Relaxed surfaces of Be4TeS3 (I-42m)

Miller indices refer to the conventional cell with roughly a = 5.1 Å, c = 10.1 Å. A slab's termination, or an adsorbate's site, needn't be the most stable one. Unless it was free, the lattice is the bulk crystal's, which may come from another functional.

A (110) slab (12 Be, 9 S and 3 Te atoms), relaxed in r2SCAN+rVV10 with the first 8 atoms held:
24
Lattice="6.1847 0 0 -2.0427 5.8377 0 0 0 23.3645" pbc="T T F"
Be 3.168 2.14 10.709
S 3.092 0 10.866
S -1.021 2.919 10.866
Be -0.946 5.059 11.023
S 0 0 12.656
Be -0.152 2.11 12.656
Te 2.071 2.919 12.656
Be 2.1 5.285 12.656
S -0.983 2.869 7.266
S 1.109 5.818 7.266
Be -0.64 4.842 7.536
Be 3.379 1.99 7.719
S 2.067 2.922 9.025
Te 6.175 0.007 9.068
Be 0.015 2.36 9.052
Be 1.919 5.044 9.052
S 3.082 0.018 14.421
S 5.143 2.923 14.421
Be -0.996 5.095 14.407
Be 3.164 2.143 14.664
Be 0.294 2.145 15.767
Be 2.215 4.852 15.767
S 2.073 2.917 16.273
Te -1.973 5.788 16.567

A (102) slab (24 Be, 18 S and 6 Te atoms), relaxed in r2SCAN+rVV10:
48
Lattice="5.0614 0 0 0 14.2912 0 0 0 23.468" pbc="T T F"
Te 2.543 1.746 6.881
S 2.526 5.325 7.24
S 2.537 9.014 7.23
S 2.473 12.399 7.292
Be 1.409 3.681 7.626
Be 1.757 7.175 7.571
Be 1.487 14.114 7.729
Be 1.512 10.669 7.776
Be 3.83 12.479 8.907
Be 3.797 1.725 9.004
S 4.992 3.515 9.034
Be 3.653 5.188 9.009
Te 4.992 7.143 9.002
Be 3.609 9.074 9.02
S 4.983 10.697 9.096
S 4.995 14.265 9.07
Be 1.322 3.542 10.684
S 2.47 1.743 10.761
S 2.475 5.327 10.802
Be 1.071 0.114 10.877
S 2.469 8.902 10.862
Be 1.099 10.556 10.911
Te 2.477 12.488 10.879
Be 1.305 7.098 10.963
Be 3.835 8.912 12.505
Be 3.602 1.605 12.591
Te 5.008 3.523 12.589
Be 3.63 5.454 12.557
S 4.999 7.108 12.606
S 5.006 10.683 12.666
S 5.001 14.267 12.706
Be 3.853 12.468 12.784
S 2.464 1.745 14.398
S 2.452 5.313 14.372
Be 1.078 6.936 14.448
S 2.462 12.495 14.434
Te 2.461 8.867 14.466
Be 1.122 10.822 14.459
Be 1.266 14.285 14.464
Be 1.299 3.531 14.561
Be 4.018 1.896 15.739
Be 4.043 5.341 15.692
Be 3.94 12.329 15.842
Be 4.287 8.835 15.897
S 5.003 3.611 16.176
S 0.007 6.996 16.238
S 5.057 10.685 16.228
Te 0.012 14.264 16.587
